Relaxed structures from a DFT study of a Si vacancy near the interface of SiO2 on the polar faces of 4H-SiC

They can include metastable forms and reference structures, such as a clean host or a free molecule. Learned potentials proposed many of the starting structures, and made any amorphous part.

A periodic cell (C91H8O63Si119, charge +4), relaxed in r2SCAN:
281
Lattice="11.0972 0 0 -0.4268 11.089 0 -0.8096 0.6209 25.9901" pbc="T T T"
C 4.054 4.636 0.495
C 4.926 1.637 0.64
C 3.168 7.628 0.597
C 10.853 0.113 0.744
C 7.965 1.044 0.705
C 1.885 2.389 0.746
C 0.954 5.285 0.683
C 6.166 6.862 0.683
C 8.284 9.03 0.688
C 2.318 10.568 0.74
C 10.008 3.045 0.763
C 7.025 3.887 0.761
C 9.202 6.049 0.766
C 0.193 8.294 0.783
C 5.301 9.82 0.767
Si 3.622 2.909 1.23
Si 2.758 5.876 1.163
Si 6.578 2.179 1.339
Si 5.729 5.138 1.286
Si 7.841 7.35 1.349
Si 4.872 8.095 1.316
Si 1.904 8.836 1.329
Si 7.022 10.329 1.256
Si 1.456 0.667 1.367
Si 0.588 3.571 1.379
Si 8.728 4.307 1.379
Si -0.223 6.623 1.441
Si 9.98 9.514 1.369
Si 4.026 11.052 1.353
Si 9.631 1.365 1.487
C 2.751 5.848 3.115
C 1.474 0.675 3.249
C 6.601 2.152 3.224
C 3.624 2.903 3.158
C 8.739 4.36 3.249
C 5.732 5.114 3.187
C 7.888 7.318 3.222
C 4.883 8.073 3.203
C 1.913 8.811 3.22
C 10.01 9.525 3.249
C 7.042 10.315 3.178
C 4.04 11.039 3.234
C 9.607 1.392 3.321
C 0.622 3.614 3.252
C -0.215 6.574 3.276
Si 5.31 3.395 3.843
Si 2.344 4.133 3.819
Si 4.453 6.348 3.823
Si 6.59 8.581 3.832
Si 6.171 0.436 3.859
Si 3.187 1.188 3.853
Si 0.213 1.901 3.918
Si 8.3 2.637 3.887
Si 10.445 4.848 3.889
Si 7.438 5.597 3.854
Si 1.508 7.087 3.853
Si 9.584 7.819 3.891
Si 3.612 9.316 3.864
Si 0.627 10.037 3.877
Si 8.729 10.759 3.894
C 5.324 3.391 5.746
C 2.351 4.134 5.732
C 7.452 5.602 5.745
C 4.464 6.349 5.727
C 1.504 7.081 5.745
C 6.601 8.57 5.729
C 6.179 0.425 5.75
C 3.193 1.184 5.755
C 0.208 1.905 5.791
C 8.305 2.638 5.766
C 10.451 4.856 5.766
C 9.596 7.813 5.768
C 3.621 9.309 5.759
C 0.635 10.037 5.771
C 8.735 10.761 5.773
Si 1.494 0.677 6.402
Si 9.589 1.402 6.388
Si 6.597 2.144 6.384
Si 3.623 2.902 6.391
Si 0.65 3.634 6.385
Si 8.738 4.364 6.376
Si 5.744 5.12 6.373
Si 2.776 5.849 6.388
Si -0.202 6.581 6.375
Si 7.878 7.331 6.364
Si 4.899 8.068 6.376
Si 1.922 8.803 6.393
Si 10.026 9.539 6.397
Si 7.027 10.285 6.39
Si 4.046 11.036 6.388
C 7.884 7.342 8.244
C 1.491 0.686 8.29
C 9.583 1.402 8.264
C 6.592 2.14 8.272
C 3.627 2.907 8.295
C 0.655 3.639 8.266
C 8.742 4.364 8.256
C 5.747 5.133 8.268
C 2.779 5.856 8.289
C -0.194 6.588 8.251
C 4.909 8.071 8.278
C 1.924 8.807 8.284
C 10.026 9.546 8.281
C 7.023 10.291 8.282
C 4.04 11.039 8.282
Si 9.182 6.116 8.826
Si 7.881 0.923 8.922
Si 4.891 1.667 8.944
Si 1.925 2.414 8.931
Si 10.052 3.115 8.861
Si 7.007 3.869 8.854
Si 4.055 4.628 8.938
Si 1.078 5.354 8.918
Si 6.2 6.852 8.917
Si 3.209 7.579 8.93
Si 0.215 8.308 8.9
Si 8.309 9.059 8.892
Si 5.312 9.802 8.905
Si 2.34 10.536 8.915
Si -0.649 11.279 8.902
C 10.06 3.101 10.732
C 6.998 3.863 10.716
C 9.197 6.108 10.679
C 1.925 2.426 10.841
C 1.094 5.348 10.831
C 3.225 7.593 10.849
C 0.205 8.301 10.795
C 8.309 9.076 10.791
C 5.296 9.816 10.799
C 2.326 10.541 10.804
C -0.654 11.293 10.793
C 7.875 0.92 10.856
C 4.883 1.673 10.879
C 4.073 4.642 10.861
C 6.231 6.871 10.865
Si 8.743 4.357 11.12
Si 1.478 0.694 11.414
Si 9.592 1.421 11.45
Si 5.808 5.127 11.422
Si -0.218 6.549 11.382
Si 7.995 7.333 11.428
Si 1.906 8.818 11.425
Si 10.029 9.571 11.37
Si 6.985 10.268 11.419
Si 6.602 2.173 11.464
Si 3.613 2.93 11.518
Si 0.622 3.63 11.468
Si 2.797 5.875 11.492
Si 4.934 8.118 11.467
Si 4.008 11.026 11.473
C 8.749 4.314 12.858
C 9.974 9.539 13.246
C 1.451 0.682 13.269
C 5.847 5.145 13.327
C -0.304 6.513 13.289
C 1.862 8.815 13.301
C 6.883 10.162 13.343
C 9.566 1.398 13.439
C 6.61 2.185 13.418
C 0.574 3.627 13.423
C 2.82 5.929 13.411
C 5.045 8.218 13.431
C 3.975 11.021 13.4
C 3.581 2.957 13.49
Si 9.467 7.761 13.587
Si 8.371 2.795 13.917
Si 10.221 4.772 13.879
Si 1.395 7.106 13.931
Si 0.586 10.053 13.903
Si 8.665 10.714 13.924
Si 6.081 0.468 14.002
Si 3.124 1.178 13.978
Si 0.219 1.867 14.017
Si 5.325 3.428 14.031
Si 7.616 5.147 13.956
Si 4.609 6.407 14.015
C 6.25 8.952 13.974
Si 2.255 4.237 14.085
Si 3.504 9.291 14.072
O 8.947 7.695 15.136
C 8.77 4.284 15.23
O 6.619 8.614 15.191
H 1.177 7.199 15.37
O 0.619 10.223 15.542
O 8.595 10.379 15.53
O 6.026 0.384 15.601
O 2.932 1.025 15.598
O 5.523 3.681 15.642
O 4.837 6.228 15.62
O 0.408 1.669 15.666
O 1.954 4.504 15.683
O 3.317 8.943 15.662
Si 8.167 8.876 15.934
Si 1.505 0.554 16.247
H 8.733 4.301 16.315
Si 5.173 4.961 16.599
Si 2.353 5.149 17.137
O 2.383 6.766 17.085
Si 3.045 8.248 17.143
Si 6.201 0.669 17.187
H 10.429 1.8 17.221
O 7.428 1.708 17.307
O 3.844 4.601 17.422
O 8.41 8.649 17.459
O 6.257 5.321 17.723
O 1.643 0.448 17.834
O 4.859 1.348 17.788
O 4.506 8.136 17.804
O 6.079 10.296 17.837
O 9.972 1.449 17.995
O 2.076 9.143 18.066
Si 8.561 2.089 18.407
O 1.467 4.578 18.355
O 8.683 3.711 18.514
O 8.883 6.391 18.694
Si 5.525 9.014 18.69
Si 8.271 7.874 18.883
Si 1.459 10.357 18.953
Si 4.536 2.175 19.159
O 2.981 2.59 19.245
O 6.683 7.988 19.157
O 5.495 3.433 19.347
Si 5.868 4.999 19.319
Si 8.675 4.998 19.507
O 0.026 10.061 19.602
Si 1.87 3.672 19.664
O 8.078 1.4 19.786
H 4.802 5.858 19.823
O 4.785 9.569 19.985
O 9.035 8.621 20.065
O 0.527 2.945 20.204
O 7.217 5.149 20.198
O 2.457 10.687 20.2
O 4.928 1.171 20.353
O 9.801 4.813 20.638
Si 10.043 9.682 20.734
Si 4.006 10.77 20.707
O 2.431 4.604 20.895
Si 8.626 1.126 21.277
Si -0.523 3.547 21.295
O 9.188 10.932 21.297
O 9.504 2.424 21.717
O 1.047 6.664 21.733
O -0.288 8.979 21.98
O 7.325 0.909 22.237
Si 1.632 5.213 22.171
O 4.482 10.64 22.252
O 0.388 4.188 22.505
Si 0.187 7.633 22.695
Si 5.595 11.497 23.071
O 9.956 6.792 23.169
O 2.497 5.497 23.522
O 5.213 1.543 23.861
O 1.13 7.952 23.992
O 8.813 4.461 24.093
O 4.131 3.704 24.224
O 9.758 2.027 24.306
O 5.077 5.988 24.304
O 3.942 8.188 24.252
O 6.708 8.217 24.282
O 2.407 10.135 24.328
O 8.709 10.367 24.323
O 6.139 10.623 24.316
O -0.001 11.224 24.317
O 2.598 1.611 24.365
Si 9.579 5.872 24.414
Si 3.674 5.176 24.58
Si 4.064 2.208 24.735
Si 2.437 8.569 24.714
Si 5.322 7.513 24.789
Si 7.317 9.663 24.811
Si 1.499 11.329 24.876
Si 9.634 11.617 24.857
Si 8.791 3.114 25.02
O 7.435 2.131 25.321
O -0.114 5.733 25.284
O 8.576 6.77 25.358
H 0.996 3.025 25.64
H 6.246 4.491 25.656
H -0.636 8.863 25.677
H 4.459 10.452 25.665

A periodic cell (C91H8O63Si119, net moment 2 μB), relaxed in r2SCAN:
281
Lattice="11.0972 0 0 -0.4268 11.089 0 -0.8096 0.6209 25.9901" pbc="T T T"
C 4.063 4.635 0.505
C 3.167 7.624 0.612
C 7.964 1.04 0.735
C 4.933 1.636 0.65
C 0.975 5.301 0.726
C 6.159 6.864 0.694
C 8.278 9.027 0.699
C 10.854 0.112 0.759
C 1.89 2.384 0.759
C 10.018 3.051 0.782
C 7.037 3.891 0.774
C 9.187 6.067 0.812
C 0.186 8.289 0.799
C 5.305 9.817 0.781
C 2.32 10.561 0.756
Si 3.63 2.9 1.237
Si 2.757 5.854 1.168
Si 6.599 2.177 1.346
Si 5.742 5.131 1.292
Si 7.856 7.321 1.348
Si 4.877 8.085 1.325
Si 1.899 8.818 1.338
Si 7.036 10.321 1.269
Si 1.463 0.663 1.377
Si 0.61 3.58 1.382
Si 8.742 4.318 1.388
Si -0.221 6.586 1.433
Si 9.987 9.5 1.373
Si 4.036 11.043 1.362
Si 9.637 1.365 1.493
C 2.76 5.846 3.125
C 6.601 2.155 3.234
C 3.629 2.903 3.165
C 5.737 5.115 3.194
C 7.883 7.321 3.232
C 4.885 8.073 3.212
C 1.915 8.807 3.228
C 7.041 10.314 3.19
C 4.042 11.038 3.241
C 1.476 0.672 3.258
C 9.61 1.391 3.327
C 0.627 3.612 3.261
C 8.743 4.359 3.261
C -0.213 6.574 3.286
C 10.008 9.523 3.255
Si 5.319 3.393 3.846
Si 2.349 4.13 3.823
Si 4.459 6.344 3.825
Si 6.599 8.573 3.834
Si 6.179 0.434 3.859
Si 3.193 1.183 3.856
Si 0.218 1.899 3.919
Si 8.306 2.635 3.889
Si 10.454 4.846 3.891
Si 7.446 5.597 3.855
Si 1.507 7.074 3.85
Si 9.591 7.806 3.886
Si 3.617 9.308 3.865
Si 0.629 10.028 3.877
Si 8.735 10.754 3.895
C 2.355 4.132 5.737
C 7.455 5.6 5.748
C 4.469 6.348 5.733
C 1.509 7.077 5.747
C 6.604 8.569 5.736
C 6.181 0.425 5.752
C 3.197 1.182 5.759
C 0.212 1.902 5.794
C 8.308 2.636 5.769
C 5.327 3.392 5.752
C 10.455 4.853 5.77
C 9.599 7.81 5.768
C 3.625 9.306 5.763
C 0.638 10.034 5.771
C 8.737 10.76 5.776
Si 1.496 0.675 6.4
Si 9.589 1.401 6.388
Si 6.598 2.145 6.384
Si 3.626 2.902 6.393
Si 0.651 3.633 6.385
Si 8.74 4.364 6.376
Si 5.747 5.123 6.378
Si 2.779 5.85 6.388
Si -0.201 6.581 6.372
Si 7.88 7.332 6.366
Si 4.904 8.068 6.381
Si 1.924 8.801 6.391
Si 10.026 9.536 6.394
Si 7.027 10.285 6.391
Si 4.049 11.034 6.389
C -0.191 6.585 8.247
C 7.889 7.341 8.243
C 1.497 0.681 8.287
C 9.588 1.401 8.263
C 6.596 2.139 8.27
C 3.632 2.903 8.295
C 0.658 3.634 8.265
C 8.745 4.362 8.252
C 5.753 5.132 8.272
C 2.784 5.852 8.289
C 4.915 8.066 8.285
C 1.928 8.802 8.282
C 10.031 9.543 8.275
C 7.025 10.29 8.278
C 4.046 11.034 8.284
Si 9.184 6.114 8.83
Si 7.883 0.923 8.923
Si 4.896 1.664 8.946
Si 1.928 2.411 8.929
Si 10.051 3.117 8.864
Si 7.011 3.869 8.859
Si 4.06 4.626 8.94
Si 1.08 5.351 8.915
Si 6.211 6.851 8.937
Si 3.214 7.576 8.933
Si 0.217 8.305 8.899
Si 8.312 9.06 8.893
Si 5.319 9.796 8.916
Si 2.344 10.531 8.915
Si -0.646 11.277 8.899
C 10.059 3.103 10.731
C 7.003 3.86 10.714
C 9.201 6.107 10.672
C 7.878 0.924 10.843
C 1.929 2.418 10.836
C 1.096 5.341 10.823
C 3.228 7.584 10.846
C 0.208 8.294 10.789
C 8.314 9.085 10.772
C 5.307 9.804 10.807
C 2.332 10.533 10.803
C -0.648 11.292 10.782
C 4.889 1.665 10.876
C 4.077 4.636 10.854
C 6.251 6.865 10.88
Si 8.743 4.365 11.143
Si 1.481 0.685 11.411
Si 9.593 1.418 11.447
Si 5.817 5.118 11.443
Si -0.222 6.539 11.385
Si 1.908 8.807 11.426
Si 10.029 9.568 11.368
Si 7.002 10.272 11.434
Si 6.61 2.174 11.47
Si 3.619 2.922 11.514
Si 0.624 3.624 11.463
Si 2.798 5.866 11.485
Si 8.026 7.355 11.469
Si 4.944 8.096 11.493
Si 4.02 11.014 11.479
C 8.737 4.32 12.874
C 9.978 9.535 13.229
C 1.452 0.669 13.267
C 5.837 5.102 13.325
C -0.308 6.5 13.282
C 1.856 8.806 13.3
C 6.888 10.206 13.334
C 9.563 1.392 13.411
C 6.609 2.185 13.409
C 0.58 3.613 13.413
C 2.811 5.914 13.397
C 5.014 8.197 13.436
C 3.982 11.007 13.401
C 3.581 2.937 13.48
Si 9.421 7.739 13.549
Si 8.372 2.812 13.897
Si 10.21 4.751 13.872
Si 1.382 7.091 13.909
C 6.318 8.888 13.923
Si 0.572 10.032 13.886
Si 8.662 10.712 13.886
Si 6.116 0.448 13.974
Si 3.131 1.162 13.964
Si 0.204 1.855 13.991
Si 5.339 3.43 13.998
Si 7.66 5.292 14.005
Si 4.627 6.389 13.973
Si 3.529 9.253 14.048
Si 2.26 4.221 14.058
O 9.045 7.764 15.143
C 8.802 4.196 15.215
O 6.626 8.652 15.268
H 1.186 7.178 15.353
O 0.62 10.207 15.536
O 8.608 10.409 15.506
O 6.009 0.423 15.591
O 2.923 1.028 15.594
O 5.49 3.65 15.635
O 4.801 6.21 15.602
O 0.389 1.651 15.655
O 1.979 4.486 15.675
O 3.297 8.965 15.666
Si 8.155 8.893 15.889
Si 1.497 0.542 16.217
H 8.807 4.192 16.301
Si 5.169 4.947 16.557
H 10.362 1.74 17.11
Si 2.369 5.147 17.112
O 2.385 6.764 17.092
Si 3.04 8.253 17.117
Si 6.177 0.703 17.157
O 7.401 1.741 17.33
O 3.856 4.607 17.436
O 8.432 8.698 17.439
O 6.255 5.302 17.696
O 1.638 0.437 17.816
O 4.839 1.397 17.768
O 4.492 8.151 17.808
O 6.04 10.35 17.861
O 9.968 1.484 17.956
O 2.065 9.123 18.075
O 1.475 4.587 18.341
Si 8.56 2.106 18.396
O 8.678 3.724 18.548
O 8.883 6.417 18.694
Si 5.519 9.036 18.67
Si 8.279 7.914 18.837
Si 1.464 10.357 18.936
Si 4.527 2.194 19.149
O 6.689 8.015 19.124
O 2.967 2.592 19.268
Si 5.851 5.021 19.284
O 5.469 3.459 19.385
Si 8.659 5.029 19.509
O 0.042 10.075 19.624
Si 1.862 3.694 19.654
O 8.111 1.402 19.783
H 4.794 5.896 19.777
O 9.032 8.646 20.046
O 4.795 9.556 19.998
O 0.507 2.983 20.19
O 7.193 5.186 20.179
O 2.473 10.695 20.179
O 4.943 1.171 20.323
O 9.774 4.842 20.656
Si 10.046 9.683 20.739
Si 4.022 10.775 20.695
O 2.424 4.623 20.889
Si 8.637 1.134 21.281
Si -0.535 3.576 21.297
O 9.2 10.94 21.307
O 9.508 2.438 21.716
O 1.041 6.67 21.743
O -0.303 8.963 21.983
O 7.325 0.922 22.224
Si 1.638 5.224 22.182
O 4.49 10.665 22.244
O 0.395 4.193 22.498
Si 0.176 7.624 22.724
Si 5.602 11.514 23.082
O 9.958 6.782 23.196
O 2.514 5.501 23.517
O 5.212 1.566 23.85
O 1.132 7.952 23.999
O 8.834 4.458 24.1
O 4.109 3.702 24.224
O 9.773 2.034 24.316
O 5.073 5.991 24.306
O 3.931 8.181 24.259
O 6.678 8.243 24.276
O 2.396 10.126 24.335
O 8.703 10.381 24.331
O 6.149 10.643 24.315
O -0.001 11.228 24.331
O 2.612 1.593 24.371
Si 9.591 5.874 24.473
Si 3.674 5.177 24.608
Si 2.434 8.565 24.748
Si 4.067 2.209 24.759
Si 5.317 7.514 24.815
Si 7.315 9.669 24.837
Si 1.499 11.322 24.905
Si 9.634 11.626 24.885
Si 8.803 3.121 25.046
O 7.452 2.138 25.326
O -0.087 5.675 25.282
O 8.551 6.764 25.353
H 1.002 3.017 25.654
H 6.259 4.5 25.669
H -0.642 8.863 25.693
H 4.462 10.451 25.679

A periodic cell (C91H8O63Si119, charge +1, net moment 1 μB), relaxed in r2SCAN:
281
Lattice="11.0972 0 0 -0.4268 11.089 0 -0.8096 0.6209 25.9901" pbc="T T T"
C 4.051 4.64 0.51
C 3.149 7.626 0.604
C 7.953 1.043 0.741
C 4.922 1.642 0.655
C 0.96 5.304 0.727
C 6.146 6.868 0.696
C 8.268 9.03 0.705
C 10.843 0.115 0.765
C 1.878 2.388 0.763
C 10.005 3.053 0.789
C 7.025 3.894 0.78
C 9.175 6.069 0.812
C 0.173 8.293 0.803
C 5.293 9.821 0.784
C 2.309 10.566 0.759
Si 3.618 2.906 1.238
Si 2.744 5.86 1.169
Si 5.73 5.136 1.293
Si 4.861 8.089 1.32
Si 1.886 8.823 1.337
Si 7.023 10.325 1.271
Si 1.452 0.666 1.379
Si 6.587 2.18 1.351
Si 0.596 3.582 1.385
Si 8.73 4.32 1.392
Si -0.234 6.593 1.438
Si 7.842 7.327 1.351
Si 9.974 9.504 1.378
Si 4.024 11.049 1.363
Si 9.626 1.367 1.498
C 2.746 5.851 3.129
C 6.592 2.158 3.242
C 3.616 2.906 3.169
C 5.726 5.118 3.199
C 7.871 7.324 3.238
C 4.871 8.077 3.213
C 1.901 8.811 3.232
C 7.03 10.317 3.196
C 4.031 11.043 3.245
C 1.465 0.675 3.262
C 9.598 1.395 3.336
C 0.614 3.617 3.266
C 8.732 4.363 3.268
C -0.227 6.578 3.293
C 9.996 9.527 3.263
Si 5.307 3.395 3.846
Si 2.337 4.133 3.823
Si 4.446 6.348 3.824
Si 6.586 8.577 3.836
Si 6.168 0.436 3.864
Si 3.181 1.186 3.858
Si 0.208 1.902 3.922
Si 8.296 2.641 3.896
Si 10.441 4.851 3.897
Si 7.435 5.601 3.86
Si 1.493 7.08 3.854
Si 9.577 7.812 3.893
Si 3.603 9.313 3.864
Si 0.615 10.034 3.88
Si 8.723 10.757 3.901
C 2.344 4.133 5.738
C 4.457 6.351 5.733
C 6.592 8.573 5.744
C 6.173 0.427 5.762
C 3.186 1.183 5.764
C 0.203 1.906 5.799
C 8.3 2.644 5.783
C 5.316 3.393 5.753
C 10.444 4.858 5.781
C 7.445 5.606 5.758
C 1.492 7.081 5.755
C 9.585 7.816 5.781
C 3.61 9.312 5.764
C 0.621 10.039 5.779
C 8.726 10.765 5.786
Si 1.484 0.678 6.406
Si 9.583 1.406 6.391
Si 6.589 2.15 6.384
Si 3.616 2.903 6.391
Si 0.642 3.636 6.386
Si 8.732 4.374 6.39
Si 5.734 5.122 6.372
Si 2.766 5.85 6.382
Si -0.217 6.586 6.385
Si 7.868 7.336 6.375
Si 4.888 8.073 6.375
Si 1.908 8.807 6.39
Si 10.011 9.541 6.406
Si 7.019 10.287 6.4
Si 4.038 11.036 6.391
C 1.486 0.683 8.3
C 9.586 1.408 8.27
C 6.588 2.146 8.275
C 3.623 2.9 8.296
C 0.651 3.637 8.268
C 8.739 4.378 8.279
C 5.739 5.128 8.265
C 2.769 5.849 8.281
C -0.211 6.592 8.271
C 7.869 7.347 8.26
C 4.894 8.073 8.277
C 1.91 8.812 8.282
C 10.015 9.548 8.3
C 7.022 10.293 8.301
C 4.04 11.037 8.292
Si 7.884 0.938 8.913
Si 4.891 1.667 8.95
Si 1.921 2.414 8.932
Si 10.048 3.123 8.87
Si 7.004 3.875 8.863
Si 4.047 4.622 8.929
Si 1.066 5.353 8.914
Si 9.163 6.136 8.872
Si 6.178 6.847 8.915
Si 3.188 7.575 8.909
Si 0.206 8.313 8.912
Si 8.302 9.054 8.922
Si 5.309 9.799 8.917
Si 2.339 10.536 8.921
Si -0.654 11.281 8.918
C 10.065 3.115 10.738
C 7.002 3.87 10.722
C 9.159 6.155 10.748
C 7.893 0.965 10.835
C 1.928 2.422 10.842
C 4.065 4.626 10.842
C 1.077 5.345 10.819
C 6.183 6.856 10.83
C 3.183 7.577 10.806
C 0.204 8.309 10.805
C 8.304 9.066 10.836
C 5.309 9.803 10.822
C 2.339 10.539 10.814
C -0.654 11.291 10.814
C 4.896 1.667 10.888
Si 8.746 4.375 11.149
Si 1.489 0.692 11.422
Si 5.793 5.114 11.431
Si -0.219 6.563 11.402
Si 4.89 8.079 11.445
Si 1.908 8.816 11.43
Si 10.032 9.562 11.413
Si 7.012 10.3 11.399
Si 9.607 1.441 11.475
Si 6.613 2.187 11.482
Si 3.619 2.921 11.517
Si 0.628 3.632 11.47
Si 2.787 5.854 11.464
Si 7.87 7.352 11.505
Si 4.03 11.016 11.492
C 8.775 4.343 12.877
C 7.073 10.584 13.223
C 1.499 0.692 13.28
C 5.871 5.098 13.32
C -0.168 6.488 13.287
C 4.701 8.022 13.3
C 1.882 8.812 13.308
C 10.051 9.558 13.282
C 6.641 2.201 13.431
C 0.603 3.624 13.423
C 2.836 5.855 13.37
C 4.022 11 13.419
C 9.617 1.452 13.467
C 3.61 2.94 13.484
C 8.046 7.25 13.499
Si 9.796 7.773 13.848
Si 8.396 2.871 13.936
Si 10.252 4.779 13.883
Si 7.691 5.409 13.905
Si 1.501 7.068 13.909
Si 0.642 10.07 13.912
Si 6.132 0.452 14.026
Si 3.176 1.173 13.977
Si 0.26 1.886 14.018
Si 5.36 3.441 14.018
Si 4.605 6.312 13.962
Si 8.759 10.761 13.956
Si 2.275 4.206 14.07
Si 3.548 9.251 14.072
O 7.397 8.205 14.491
C 8.786 4.363 15.209
H 1.32 7.145 15.35
O 9.768 7.905 15.482
O 8.572 10.343 15.543
O 2.983 1.06 15.604
O 5.514 3.663 15.646
O 4.825 6.213 15.59
O 0.685 10.252 15.556
O 5.63 11.412 15.629
O 0.451 1.691 15.677
O 2.003 4.509 15.68
O 3.335 8.966 15.684
Si 8.406 8.735 15.784
Si 1.561 0.585 16.243
H 8.78 4.388 16.296
Si 5.189 4.961 16.573
Si 2.385 5.161 17.131
O 2.402 6.781 17.128
Si 3.074 8.264 17.148
Si 6.206 0.662 17.199
H 10.419 1.769 17.178
O 7.429 1.708 17.318
O 8.031 8.451 17.285
O 3.873 4.62 17.439
O 6.268 5.331 17.712
O 1.697 0.483 17.835
O 4.859 1.382 17.757
O 4.538 8.14 17.811
O 9.983 1.459 17.982
O 6.045 10.342 17.963
O 2.125 9.167 18.1
O 1.496 4.579 18.35
Si 8.57 2.096 18.399
O 8.69 3.715 18.517
O 8.868 6.392 18.701
Si 5.516 9.013 18.747
Si 8.195 7.86 18.786
Si 1.503 10.399 18.957
Si 4.558 2.177 19.144
O 3.006 2.596 19.274
O 5.512 3.437 19.347
Si 5.87 5.005 19.3
O 6.659 7.996 19.284
Si 8.671 4.999 19.51
O 0.072 10.139 19.617
Si 1.891 3.686 19.666
O 8.097 1.421 19.789
H 4.804 5.857 19.81
O 9.069 8.731 19.797
O 4.725 9.515 20.04
O 0.542 2.961 20.193
O 7.212 5.147 20.195
O 2.473 10.748 20.22
O 4.989 1.153 20.31
O 9.795 4.803 20.644
Si 10.031 9.688 20.656
Si 4.024 10.783 20.724
O 2.442 4.619 20.901
Si 8.634 1.124 21.279
Si -0.508 3.545 21.296
O 9.157 10.901 21.273
O 9.543 2.4 21.716
O 1.028 6.652 21.73
O -0.374 8.903 21.893
O 7.332 0.933 22.239
Si 1.639 5.219 22.185
O 4.494 10.687 22.268
O 0.407 4.174 22.501
Si 0.149 7.614 22.689
Si 5.609 11.535 23.1
O 9.943 6.769 23.189
O 2.501 5.521 23.526
O 5.218 1.589 23.863
O 1.104 7.986 23.958
O 8.821 4.458 24.108
O 4.086 3.71 24.227
O 9.763 2.035 24.323
O 5.066 5.993 24.314
O 3.912 8.176 24.256
O 6.664 8.251 24.28
O 2.393 10.134 24.339
O 8.698 10.378 24.336
O 6.146 10.659 24.334
O -0.009 11.23 24.333
O 2.606 1.597 24.374
Si 9.578 5.876 24.473
Si 3.662 5.186 24.611
Si 2.411 8.567 24.729
Si 4.058 2.218 24.761
Si 5.303 7.519 24.813
Si 7.307 9.673 24.841
Si 1.491 11.327 24.905
Si 9.626 11.627 24.887
Si 8.792 3.121 25.051
O 7.443 2.137 25.335
O -0.1 5.691 25.288
O 8.541 6.768 25.358
H 0.989 3.021 25.657
H 6.249 4.501 25.675
H -0.657 8.865 25.697
H 4.449 10.457 25.682
